Relaxed structures from a DFT study of these cases:
- tricarbonyl(1,3-cyclohexadiene)ruthenium adsorbed on a full inhibitor layer of bis(dimethylamino)dimethylsilane (bound by SiMe2(NMe2)2 → SiC4H12N* + C2H6N*; 1.1 per nm²) on bare TiN(100)
- the reaction [C2H6N]* + Ru(chd)(CO)3 → [C2H6N]Ru(chd)(CO)2* + CO (Ru(chd)(CO)3 = tricarbonyl(1,3-cyclohexadiene)ruthenium) at a full inhibitor layer of bis(dimethylamino)dimethylsilane (bound by SiMe2(NMe2)2 → SiC4H12N* + C2H6N*; 1.1 per nm²) on bare TiN(100)
- tricarbonyl(1,3-cyclohexadiene)ruthenium adsorbed on a full inhibitor layer of bis(dimethylamino)dimethylsilane (bound by SiMe2(NMe2)2 → SiC4H12N* + C2H6N*; 1.1 per nm²), less one molecule per cell, on bare TiN(100)
- the reaction [C2H6N]* + Ru(chd)(CO)3 → [C2H6N]Ru(chd)(CO)2* + CO (Ru(chd)(CO)3 = tricarbonyl(1,3-cyclohexadiene)ruthenium) at a full inhibitor layer of bis(dimethylamino)dimethylsilane (bound by SiMe2(NMe2)2 → SiC4H12N* + C2H6N*; 1.1 per nm²), less one molecule per cell, on bare TiN(100)
- the reaction Ru(chd)(CO)3 → Ru(chd)(CO)2* + CO* (Ru(chd)(CO)3 = tricarbonyl(1,3-cyclohexadiene)ruthenium) at a full inhibitor layer of bis(dimethylamino)dimethylsilane (bound by SiMe2(NMe2)2 → SiC4H12N* + C2H6N*; 1.1 per nm²), less one molecule per cell, on bare TiN(100)
- the reaction Ru(chd)(CO)3 → C9H7O3Ru* + H* (by C-H scission, on the surface's metal atoms; Ru(chd)(CO)3 = tricarbonyl(1,3-cyclohexadiene)ruthenium) at a full inhibitor layer of bis(dimethylamino)dimethylsilane (bound by SiMe2(NMe2)2 → SiC4H12N* + C2H6N*; 1.1 per nm²), less one molecule per cell, on bare TiN(100)

They can include metastable forms and reference structures, such as a clean host or a free molecule. Learned potentials proposed many of the starting structures, and made any amorphous part.

A slab (C15H26N82O3RuSiTi80), relaxed in r2SCAN+rVV10 with the first 80 atoms held:
208
Lattice="13.3585 0 0 0 13.3585 0 0 0 27.5" pbc="T T F"
N 0 0 6
N 6.679 0 6
Ti 4.676 0.668 6
Ti 11.355 0.668 6
N 2.672 1.336 6
N 9.351 1.336 6
Ti 0.668 2.004 6
Ti 7.347 2.004 6
N 5.343 2.672 6
N 12.023 2.672 6
Ti 3.34 3.34 6
Ti 10.019 3.34 6
N 1.336 4.008 6
N 8.015 4.008 6
Ti 6.011 4.676 6
Ti 12.691 4.676 6
N 4.008 5.343 6
N 10.687 5.343 6
Ti 2.004 6.011 6
Ti 8.683 6.011 6
N 0 6.679 6
N 6.679 6.679 6
Ti 4.676 7.347 6
Ti 11.355 7.347 6
N 2.672 8.015 6
N 9.351 8.015 6
Ti 0.668 8.683 6
Ti 7.347 8.683 6
N 5.343 9.351 6
N 12.023 9.351 6
Ti 3.34 10.019 6
Ti 10.019 10.019 6
N 1.336 10.687 6
N 8.015 10.687 6
Ti 6.011 11.355 6
Ti 12.691 11.355 6
N 4.008 12.023 6
N 10.687 12.023 6
Ti 2.004 12.691 6
Ti 8.683 12.691 6
Ti 0 0 8.112
Ti 6.679 0 8.112
N 4.676 0.668 8.112
N 11.355 0.668 8.112
Ti 2.672 1.336 8.112
Ti 9.351 1.336 8.112
N 0.668 2.004 8.112
N 7.347 2.004 8.112
Ti 5.343 2.672 8.112
Ti 12.023 2.672 8.112
N 3.34 3.34 8.112
N 10.019 3.34 8.112
Ti 1.336 4.008 8.112
Ti 8.015 4.008 8.112
N 6.011 4.676 8.112
N 12.691 4.676 8.112
Ti 4.008 5.343 8.112
Ti 10.687 5.343 8.112
N 2.004 6.011 8.112
N 8.683 6.011 8.112
Ti 0 6.679 8.112
Ti 6.679 6.679 8.112
N 4.676 7.347 8.112
N 11.355 7.347 8.112
Ti 2.672 8.015 8.112
Ti 9.351 8.015 8.112
N 0.668 8.683 8.112
N 7.347 8.683 8.112
Ti 5.343 9.351 8.112
Ti 12.023 9.351 8.112
N 3.34 10.019 8.112
N 10.019 10.019 8.112
Ti 1.336 10.687 8.112
Ti 8.015 10.687 8.112
N 6.011 11.355 8.112
N 12.691 11.355 8.112
Ti 4.008 12.023 8.112
Ti 10.687 12.023 8.112
N 2.004 12.691 8.112
N 8.683 12.691 8.112
N 13.355 -0.001 10.215
Ti 4.686 0.656 10.247
Ti 11.374 0.659 10.249
N 2.668 1.332 10.238
Ti 0.643 1.982 10.242
Ti 7.342 1.989 10.231
N 5.341 2.668 10.236
N 12.021 2.671 10.245
Ti 3.338 3.332 10.215
Ti 10.032 3.329 10.22
N 1.332 4.007 10.234
N 8.021 4.006 10.239
Ti 6.008 4.673 10.222
Ti 12.687 4.673 10.214
N 10.687 5.342 10.235
N 4.007 5.352 10.234
Ti 2.006 6.018 10.209
Ti 8.687 6.014 10.214
N 0.002 6.68 10.234
N 6.68 6.679 10.236
Ti 11.356 7.343 10.214
Ti 4.683 7.372 10.207
N 2.671 8.018 10.233
N 9.343 8.02 10.237
Ti 0.665 8.687 10.212
Ti 7.313 8.695 10.219
N 12.022 9.356 10.236
Ti 3.38 10.011 10.225
Ti 10.024 10.024 10.216
N 1.335 10.685 10.243
N 8.017 10.689 10.244
Ti 6.008 11.355 10.244
Ti 12.678 11.387 10.237
N 4.003 12.021 10.231
Ti 8.681 12.703 10.249
N 9.36 1.336 10.259
N 5.348 9.353 10.26
N 10.681 12.026 10.251
Ti 1.985 12.696 10.251
N 6.683 13.354 10.264
Ti 2.583 1.389 12.222
Ti 5.362 2.768 12.222
Ti 1.335 4.033 12.221
Ti 8.029 4.011 12.227
Ti 3.989 5.35 12.22
Ti 10.683 5.343 12.226
Ti 0.004 6.683 12.224
Ti 6.681 6.66 12.225
Ti 2.675 8.018 12.224
Ti 9.356 8.009 12.221
Ti 12.021 9.351 12.225
Ti 1.307 10.671 12.223
Ti 8.014 10.673 12.231
Ti 3.973 11.907 12.241
Ti 6.797 0.01 12.346
N 11.348 0.676 12.345
Ti 9.387 1.359 12.28
Ti 12.043 2.7 12.307
N 4.669 7.321 12.324
Ti 10.666 12.002 12.32
Ti 13.35 13.344 12.343
N 0.677 2.039 12.368
N 7.351 2.022 12.361
N 3.336 3.349 12.375
N 10.017 3.356 12.359
N 6.012 4.682 12.4
N 12.695 4.701 12.352
N 2.002 6.019 12.383
N 8.689 6.013 12.384
N 11.354 7.345 12.377
N 0.662 8.679 12.383
N 7.359 8.672 12.359
N 3.329 10 12.362
N 10.015 9.996 12.359
N 12.689 11.318 12.353
N 6.016 11.357 12.361
N 2.024 12.676 12.351
N 8.691 12.689 12.402
Ti 5.373 9.309 12.542
N 4.633 0.682 12.615
Si 4.669 0.401 14.329
C 0.229 0.008 14.478
O 12.009 2.8 14.534
N 5.318 9.132 14.521
H 4.134 11.227 14.53
O 10.692 11.94 14.544
N 6.405 0.232 14.691
H 3.232 8.918 14.673
H 6.68 2.336 14.808
H 7.379 9.334 14.902
H 2.749 12.287 14.939
H 6.399 11.5 14.97
C 3.833 12.197 14.952
H 2.797 1.827 15.097
C 11.228 2.132 15.124
H 4.271 2.786 15.082
H 4.158 7.487 15.198
C 4.151 8.593 15.176
C 10.446 12.871 15.237
C 6.955 1.426 15.344
H 8.061 1.377 15.35
C 3.875 1.791 15.299
C 6.484 8.883 15.336
H 6.69 7.8 15.449
H 7.93 12.324 15.379
C 6.839 12.388 15.421
O 0.515 0.031 15.585
H 4.145 12.122 16.001
Ru 10.235 1.051 16.218
H 4.075 8.934 16.221
H 6.616 1.502 16.385
H 3.985 1.604 16.372
H 6.36 9.284 16.354
H 6.548 12.432 16.48
H 9.108 3.491 17.466
C 9.789 2.685 17.725
H 11.554 3.893 17.665
H 13 2.104 17.84
H 12.126 13.148 17.89
C 11.457 0.64 17.958
H 8.13 1.328 18.237
C 9.203 1.464 18.156
C 10.085 0.362 18.29
C 11.125 3.116 18.3
C 12.095 1.927 18.428
H 9.722 12.728 18.524
H 10.961 3.576 19.283
H 12.422 1.811 19.47

A slab (C15H26N82O3RuSiTi80), relaxed in r2SCAN+rVV10 with the first 80 atoms held:
208
Lattice="13.3585 0 0 0 13.3585 0 0 0 27.5" pbc="T T F"
N 0 0 6
N 6.679 0 6
Ti 4.676 0.668 6
Ti 11.355 0.668 6
N 2.672 1.336 6
N 9.351 1.336 6
Ti 0.668 2.004 6
Ti 7.347 2.004 6
N 5.343 2.672 6
N 12.023 2.672 6
Ti 3.34 3.34 6
Ti 10.019 3.34 6
N 1.336 4.008 6
N 8.015 4.008 6
Ti 6.011 4.676 6
Ti 12.691 4.676 6
N 4.008 5.343 6
N 10.687 5.343 6
Ti 2.004 6.011 6
Ti 8.683 6.011 6
N 0 6.679 6
N 6.679 6.679 6
Ti 4.676 7.347 6
Ti 11.355 7.347 6
N 2.672 8.015 6
N 9.351 8.015 6
Ti 0.668 8.683 6
Ti 7.347 8.683 6
N 5.343 9.351 6
N 12.023 9.351 6
Ti 3.34 10.019 6
Ti 10.019 10.019 6
N 1.336 10.687 6
N 8.015 10.687 6
Ti 6.011 11.355 6
Ti 12.691 11.355 6
N 4.008 12.023 6
N 10.687 12.023 6
Ti 2.004 12.691 6
Ti 8.683 12.691 6
Ti 0 0 8.112
Ti 6.679 0 8.112
N 4.676 0.668 8.112
N 11.355 0.668 8.112
Ti 2.672 1.336 8.112
Ti 9.351 1.336 8.112
N 0.668 2.004 8.112
N 7.347 2.004 8.112
Ti 5.343 2.672 8.112
Ti 12.023 2.672 8.112
N 3.34 3.34 8.112
N 10.019 3.34 8.112
Ti 1.336 4.008 8.112
Ti 8.015 4.008 8.112
N 6.011 4.676 8.112
N 12.691 4.676 8.112
Ti 4.008 5.343 8.112
Ti 10.687 5.343 8.112
N 2.004 6.011 8.112
N 8.683 6.011 8.112
Ti 0 6.679 8.112
Ti 6.679 6.679 8.112
N 4.676 7.347 8.112
N 11.355 7.347 8.112
Ti 2.672 8.015 8.112
Ti 9.351 8.015 8.112
N 0.668 8.683 8.112
N 7.347 8.683 8.112
Ti 5.343 9.351 8.112
Ti 12.023 9.351 8.112
N 3.34 10.019 8.112
N 10.019 10.019 8.112
Ti 1.336 10.687 8.112
Ti 8.015 10.687 8.112
N 6.011 11.355 8.112
N 12.691 11.355 8.112
Ti 4.008 12.023 8.112
Ti 10.687 12.023 8.112
N 2.004 12.691 8.112
N 8.683 12.691 8.112
N 13.356 0 10.216
Ti 4.687 0.656 10.244
Ti 11.376 0.658 10.249
N 2.668 1.332 10.239
Ti 0.642 1.984 10.242
Ti 7.342 1.99 10.231
N 5.342 2.668 10.236
N 12.02 2.671 10.247
Ti 3.339 3.332 10.215
Ti 10.033 3.33 10.221
N 1.333 4.007 10.234
N 8.021 4.005 10.24
Ti 6.008 4.672 10.223
Ti 12.687 4.673 10.212
N 10.687 5.342 10.235
N 4.007 5.351 10.235
Ti 2.006 6.018 10.21
Ti 8.687 6.014 10.214
N 0.002 6.68 10.234
N 6.68 6.678 10.236
Ti 11.356 7.343 10.214
Ti 4.684 7.372 10.206
N 2.671 8.018 10.233
N 9.343 8.02 10.238
Ti 0.664 8.688 10.213
Ti 7.313 8.695 10.219
N 12.022 9.357 10.237
Ti 3.379 10.011 10.225
Ti 10.024 10.024 10.218
N 1.336 10.685 10.244
N 8.018 10.688 10.244
Ti 6.008 11.354 10.243
Ti 12.679 11.387 10.237
N 4.004 12.021 10.231
Ti 8.68 12.702 10.247
N 9.361 1.336 10.257
N 5.348 9.352 10.259
N 10.682 12.026 10.252
Ti 1.985 12.696 10.251
N 6.683 13.354 10.261
Ti 2.585 1.387 12.222
Ti 5.362 2.767 12.224
Ti 1.336 4.032 12.221
Ti 8.031 4.01 12.229
Ti 3.989 5.35 12.22
Ti 10.683 5.344 12.226
Ti 0.004 6.684 12.224
Ti 6.681 6.659 12.226
Ti 2.675 8.018 12.224
Ti 9.356 8.009 12.222
Ti 12.021 9.351 12.226
Ti 1.308 10.671 12.224
Ti 8.015 10.673 12.231
Ti 3.973 11.908 12.24
Ti 6.799 0.01 12.343
N 11.347 0.676 12.347
Ti 9.385 1.357 12.273
Ti 12.041 2.701 12.315
N 12.696 4.701 12.349
N 4.669 7.32 12.323
Ti 10.667 12.003 12.32
Ti 13.35 13.345 12.343
N 0.68 2.039 12.365
N 7.351 2.021 12.364
N 3.336 3.348 12.376
N 10.018 3.355 12.36
N 6.012 4.682 12.4
N 2.003 6.019 12.383
N 8.689 6.013 12.384
N 11.354 7.346 12.377
N 0.663 8.68 12.383
N 7.358 8.672 12.359
N 3.33 10 12.362
N 10.015 9.997 12.362
N 12.688 11.32 12.355
N 6.016 11.355 12.355
N 2.024 12.676 12.352
N 8.691 12.69 12.397
Ti 5.372 9.309 12.542
N 4.636 0.68 12.621
Si 4.701 0.401 14.335
C 0.246 0.003 14.479
O 12.025 2.815 14.514
N 5.316 9.128 14.52
H 4.123 11.242 14.536
O 10.693 11.97 14.56
N 6.437 0.185 14.674
H 3.226 8.94 14.67
H 6.76 2.275 14.871
H 7.38 9.289 14.901
H 6.384 11.443 14.873
H 2.755 12.319 14.95
C 3.838 12.215 14.962
H 2.886 1.87 15.146
H 4.375 2.801 15.073
C 11.282 2.209 15.211
H 4.134 7.498 15.196
C 4.14 8.605 15.174
C 10.515 12.947 15.209
H 8.134 1.269 15.335
C 3.968 1.816 15.316
C 6.477 8.855 15.335
H 7.935 12.214 15.31
C 7.034 1.339 15.36
H 6.661 7.769 15.447
C 6.846 12.303 15.354
O 0.556 0.016 15.579
H 4.148 12.132 16.011
H 4.068 8.946 16.218
Ru 10.34 1.064 16.291
H 6.725 1.376 16.413
H 4.112 1.642 16.386
H 6.36 9.259 16.354
H 6.553 12.312 16.413
H 12.705 1.388 17.794
H 8.256 12.977 17.827
C 9.257 0.01 17.983
C 11.712 0.985 17.964
H 12.346 12.31 18.021
H 10.203 11.451 18.055
C 9.36 1.398 18.268
C 10.673 1.932 18.273
H 8.494 2.048 18.334
H 10.854 2.993 18.39
C 10.246 12.397 18.598
C 11.676 12.965 18.582
H 9.939 12.176 19.628
H 12.079 13.016 19.603

A slab (C15H26N82O3RuSiTi80), relaxed in r2SCAN+rVV10 with the first 80 atoms held:
208
Lattice="13.3585 0 0 0 13.3585 0 0 0 27.5" pbc="T T F"
N 0 0 6
N 6.679 0 6
Ti 4.676 0.668 6
Ti 11.355 0.668 6
N 2.672 1.336 6
N 9.351 1.336 6
Ti 0.668 2.004 6
Ti 7.347 2.004 6
N 5.343 2.672 6
N 12.023 2.672 6
Ti 3.34 3.34 6
Ti 10.019 3.34 6
N 1.336 4.008 6
N 8.015 4.008 6
Ti 6.011 4.676 6
Ti 12.691 4.676 6
N 4.008 5.343 6
N 10.687 5.343 6
Ti 2.004 6.011 6
Ti 8.683 6.011 6
N 0 6.679 6
N 6.679 6.679 6
Ti 4.676 7.347 6
Ti 11.355 7.347 6
N 2.672 8.015 6
N 9.351 8.015 6
Ti 0.668 8.683 6
Ti 7.347 8.683 6
N 5.343 9.351 6
N 12.023 9.351 6
Ti 3.34 10.019 6
Ti 10.019 10.019 6
N 1.336 10.687 6
N 8.015 10.687 6
Ti 6.011 11.355 6
Ti 12.691 11.355 6
N 4.008 12.023 6
N 10.687 12.023 6
Ti 2.004 12.691 6
Ti 8.683 12.691 6
Ti 0 0 8.112
Ti 6.679 0 8.112
N 4.676 0.668 8.112
N 11.355 0.668 8.112
Ti 2.672 1.336 8.112
Ti 9.351 1.336 8.112
N 0.668 2.004 8.112
N 7.347 2.004 8.112
Ti 5.343 2.672 8.112
Ti 12.023 2.672 8.112
N 3.34 3.34 8.112
N 10.019 3.34 8.112
Ti 1.336 4.008 8.112
Ti 8.015 4.008 8.112
N 6.011 4.676 8.112
N 12.691 4.676 8.112
Ti 4.008 5.343 8.112
Ti 10.687 5.343 8.112
N 2.004 6.011 8.112
N 8.683 6.011 8.112
Ti 0 6.679 8.112
Ti 6.679 6.679 8.112
N 4.676 7.347 8.112
N 11.355 7.347 8.112
Ti 2.672 8.015 8.112
Ti 9.351 8.015 8.112
N 0.668 8.683 8.112
N 7.347 8.683 8.112
Ti 5.343 9.351 8.112
Ti 12.023 9.351 8.112
N 3.34 10.019 8.112
N 10.019 10.019 8.112
Ti 1.336 10.687 8.112
Ti 8.015 10.687 8.112
N 6.011 11.355 8.112
N 12.691 11.355 8.112
Ti 4.008 12.023 8.112
Ti 10.687 12.023 8.112
N 2.004 12.691 8.112
N 8.683 12.691 8.112
Ti 4.693 0.662 10.215
Ti 11.356 0.667 10.204
N 2.678 1.33 10.239
N 9.354 1.337 10.234
Ti 0.673 2.007 10.216
Ti 7.337 1.989 10.23
N 5.345 2.668 10.237
N 12.022 2.669 10.235
Ti 3.345 3.323 10.217
Ti 10.022 3.354 10.227
N 1.335 4.008 10.234
N 8.014 4.007 10.235
Ti 6.007 4.672 10.221
Ti 12.672 4.683 10.223
N 4.009 5.348 10.235
N 10.689 5.353 10.246
Ti 2.006 6.008 10.22
Ti 8.702 6.014 10.227
N 0.003 6.68 10.236
N 6.681 6.678 10.237
Ti 4.686 7.372 10.198
Ti 11.363 7.364 10.232
N 2.667 8.016 10.233
N 9.34 8.021 10.242
Ti 0.638 8.695 10.223
Ti 7.31 8.697 10.221
N 12.022 9.35 10.242
Ti 3.378 10.009 10.222
Ti 10.049 10.007 10.227
N 1.344 10.686 10.237
N 8.017 10.684 10.239
Ti 12.682 11.337 10.217
Ti 5.997 11.356 10.234
N 4.006 12.024 10.237
N 10.681 12.026 10.239
Ti 2.012 12.693 10.225
Ti 8.659 12.694 10.23
N -0.001 13.356 10.234
N 6.677 13.353 10.242
N 5.343 9.354 10.256
Ti 2.583 1.364 12.228
Ti 9.371 1.363 12.225
Ti 12.047 2.658 12.229
Ti 5.36 2.765 12.233
Ti 1.342 4.007 12.223
Ti 8.016 4.008 12.223
Ti 3.979 5.348 12.222
Ti 0.089 6.641 12.217
Ti 6.665 6.652 12.227
Ti 2.684 8.031 12.222
Ti 9.261 8.036 12.223
Ti 1.333 10.692 12.22
Ti 8.011 10.685 12.223
Ti 3.97 11.935 12.237
Ti 10.664 12.04 12.231
Ti 13.349 13.336 12.223
Ti 10.655 5.248 12.282
N 4.667 7.322 12.318
N 0.68 8.677 12.347
N 6.011 11.363 12.345
Ti 6.805 13.342 12.315
N 11.36 0.67 12.377
N 0.666 2.002 12.394
N 7.346 2.013 12.369
N 3.337 3.336 12.381
N 10.02 3.321 12.396
N 6.006 4.68 12.397
N 12.701 4.672 12.373
N 2.014 6.014 12.399
N 8.677 6.014 12.382
N 11.353 7.313 12.432
N 7.342 8.679 12.379
Ti 12.062 9.466 12.378
N 3.329 10.019 12.362
N 10.007 10.015 12.367
N 12.693 11.379 12.391
N 2.002 12.694 12.383
N 8.706 12.69 12.399
Ti 5.358 9.329 12.533
N 4.657 0.677 12.689
H 11.401 7.625 13.422
Si 4.905 0.527 14.399
N 5.224 9.155 14.513
N 6.615 0.046 14.646
H 3.124 9.11 14.635
C 12.074 9.346 14.625
O 10.745 5.371 14.7
H 3.942 11.552 14.737
H 7.366 2.017 14.867
H 5.172 3 14.9
H 0.422 8.057 14.907
H 7.288 9.136 14.933
H 6.201 11.329 14.85
H 10.229 10.448 15.044
H 7.908 11.794 15.036
H 8.558 0.727 15.074
H 3.926 7.594 15.134
C 4.006 8.7 15.139
H 2.776 12.831 15.127
C 10.935 6.386 15.242
C 3.832 12.556 15.172
C 7.52 1.02 15.273
C 4.613 2.144 15.299
H 3.555 2.418 15.255
C 6.346 8.75 15.327
C 6.871 12.087 15.251
H 6.446 7.646 15.38
C 13.125 8.763 15.42
C 11.153 10.053 15.461
H 1.175 10.269 15.967
Ru 11.183 7.984 16.221
H 3.946 9.012 16.194
H 4.112 12.44 16.225
H 6.76 12.124 16.343
H 7.383 1.044 16.361
H 4.896 2.049 16.352
H 6.24 9.096 16.366
C 0.482 9.584 16.476
C 9.407 7.901 16.923
C 11.425 10.108 16.868
H 1.106 8.935 17.096
C 12.84 10.369 17.333
H 13.038 11.447 17.271
O 8.39 7.85 17.453
H 10.643 10.519 17.502
C 12.114 7.3 17.733
H 12.937 10.102 18.388
O 12.715 6.928 18.635

A slab (C15H26N82O3RuSiTi80), relaxed in r2SCAN+rVV10 with the first 80 atoms held:
208
Lattice="13.3585 0 0 0 13.3585 0 0 0 27.5" pbc="T T F"
N 0 0 6
N 6.679 0 6
Ti 4.676 0.668 6
Ti 11.355 0.668 6
N 2.672 1.336 6
N 9.351 1.336 6
Ti 0.668 2.004 6
Ti 7.347 2.004 6
N 5.343 2.672 6
N 12.023 2.672 6
Ti 3.34 3.34 6
Ti 10.019 3.34 6
N 1.336 4.008 6
N 8.015 4.008 6
Ti 6.011 4.676 6
Ti 12.691 4.676 6
N 4.008 5.343 6
N 10.687 5.343 6
Ti 2.004 6.011 6
Ti 8.683 6.011 6
N 0 6.679 6
N 6.679 6.679 6
Ti 4.676 7.347 6
Ti 11.355 7.347 6
N 2.672 8.015 6
N 9.351 8.015 6
Ti 0.668 8.683 6
Ti 7.347 8.683 6
N 5.343 9.351 6
N 12.023 9.351 6
Ti 3.34 10.019 6
Ti 10.019 10.019 6
N 1.336 10.687 6
N 8.015 10.687 6
Ti 6.011 11.355 6
Ti 12.691 11.355 6
N 4.008 12.023 6
N 10.687 12.023 6
Ti 2.004 12.691 6
Ti 8.683 12.691 6
Ti 0 0 8.112
Ti 6.679 0 8.112
N 4.676 0.668 8.112
N 11.355 0.668 8.112
Ti 2.672 1.336 8.112
Ti 9.351 1.336 8.112
N 0.668 2.004 8.112
N 7.347 2.004 8.112
Ti 5.343 2.672 8.112
Ti 12.023 2.672 8.112
N 3.34 3.34 8.112
N 10.019 3.34 8.112
Ti 1.336 4.008 8.112
Ti 8.015 4.008 8.112
N 6.011 4.676 8.112
N 12.691 4.676 8.112
Ti 4.008 5.343 8.112
Ti 10.687 5.343 8.112
N 2.004 6.011 8.112
N 8.683 6.011 8.112
Ti 0 6.679 8.112
Ti 6.679 6.679 8.112
N 4.676 7.347 8.112
N 11.355 7.347 8.112
Ti 2.672 8.015 8.112
Ti 9.351 8.015 8.112
N 0.668 8.683 8.112
N 7.347 8.683 8.112
Ti 5.343 9.351 8.112
Ti 12.023 9.351 8.112
N 3.34 10.019 8.112
N 10.019 10.019 8.112
Ti 1.336 10.687 8.112
Ti 8.015 10.687 8.112
N 6.011 11.355 8.112
N 12.691 11.355 8.112
Ti 4.008 12.023 8.112
Ti 10.687 12.023 8.112
N 2.004 12.691 8.112
N 8.683 12.691 8.112
Ti 4.691 0.657 10.215
Ti 11.355 0.671 10.21
N 2.677 1.328 10.241
N 9.352 1.342 10.236
Ti 0.669 1.998 10.22
Ti 7.335 2.001 10.237
N 5.34 2.672 10.22
N 12.018 2.675 10.236
Ti 3.338 3.324 10.218
Ti 10.006 3.351 10.221
N 1.336 4.009 10.234
N 8.018 4.012 10.237
Ti 6.025 4.688 10.224
Ti 12.695 4.676 10.206
N 4.005 5.348 10.228
N 10.689 5.349 10.234
Ti 2.001 6.022 10.21
Ti 8.671 6.035 10.234
N 6.682 6.683 10.224
N 13.355 6.683 10.236
Ti 4.7 7.369 10.22
Ti 11.348 7.355 10.226
N 2.675 8.015 10.23
Ti 0.67 8.686 10.22
Ti 7.33 8.672 10.246
N 12.02 9.353 10.241
Ti 3.361 10.009 10.242
Ti 10.01 10.008 10.225
N 1.34 10.685 10.242
Ti 12.689 11.353 10.214
N 10.68 12.023 10.239
Ti 2.013 12.688 10.232
Ti 8.662 12.7 10.236
N 6.676 13.354 10.246
N 13.356 13.354 10.237
N 9.346 8.021 10.254
N 5.347 9.351 10.292
N 8.012 10.681 10.252
Ti 6.005 11.344 10.267
N 4.012 12.017 10.257
Ti 2.572 1.354 12.231
Ti 9.376 1.366 12.227
Ti 12.038 2.671 12.227
Ti 5.35 2.766 12.22
Ti 1.332 4.02 12.221
Ti 10.695 5.339 12.224
Ti 3.967 5.356 12.201
Ti 0.004 6.68 12.228
Ti 2.663 8.023 12.24
Ti 12.029 9.357 12.234
Ti 1.315 10.687 12.232
Ti 8.008 10.673 12.248
Ti 10.677 12.027 12.23
Ti 13.342 13.343 12.229
N 7.349 2.021 12.34
Ti 8.021 4.037 12.286
N 5.952 4.646 12.291
N 8.76 6.025 12.282
Ti 6.691 6.618 12.337
N 4.668 7.329 12.296
Ti 9.366 8.027 12.311
Ti 3.981 11.929 12.256
Ti 6.807 13.354 12.322
N 11.357 0.674 12.382
N 0.66 2.005 12.4
N 3.32 3.34 12.364
N 10.036 3.343 12.377
N 12.694 4.681 12.379
N 1.997 6.012 12.381
N 11.37 7.35 12.372
N 0.659 8.683 12.386
N 7.345 8.683 12.366
N 3.333 10.009 12.39
N 10.024 10.026 12.381
N 6.007 11.348 12.411
N 12.685 11.355 12.386
N 1.999 12.687 12.396
N 8.705 12.693 12.4
Ti 5.351 9.283 12.479
N 4.65 0.686 12.686
C 7.205 5.575 14.096
Si 4.982 0.866 14.382
H 3.053 8.032 14.431
H 5.506 3.427 14.493
N 6.665 0.295 14.613
O 7.721 4.639 14.601
H 4.37 6.821 14.602
O 9.172 7.926 14.611
H 7.507 2.241 14.801
H 6.335 11.575 14.766
N 4.974 8.826 14.911
H 8.645 0.893 14.979
C 4.934 2.644 15.007
C 3.989 7.763 14.988
H 3.385 10.228 14.989
H 3.899 2.986 15.064
H 3.487 12.325 15.109
C 7.627 1.241 15.201
C 8.143 8.008 15.185
H 7.944 12.12 15.23
C 6.879 12.365 15.275
H 2.805 0.548 15.424
C 3.737 13.331 15.445
C 4.299 9.957 15.548
H 4.947 10.822 15.605
H 5.347 2.626 16.021
H 3.616 7.605 16.009
H 7.527 1.272 16.294
H 5.17 5.756 16.298
H 6.593 12.403 16.33
Ru 6.746 8.26 16.36
H 4.065 13.267 16.487
H 3.983 9.722 16.576
H 7.269 4.574 16.824
C 5.897 6.238 16.944
C 7.421 9.926 16.853
H 8.978 6.039 17.387
O 8.016 10.735 17.433
C 6.942 5.315 17.551
C 5.399 7.261 17.821
H 4.357 7.549 17.902
C 8.127 6.132 18.068
C 7.745 7.593 18.167
H 6.478 4.761 18.378
C 6.393 7.959 18.523
H 8.526 8.241 18.555
H 8.466 5.763 19.046
H 6.154 8.797 19.168
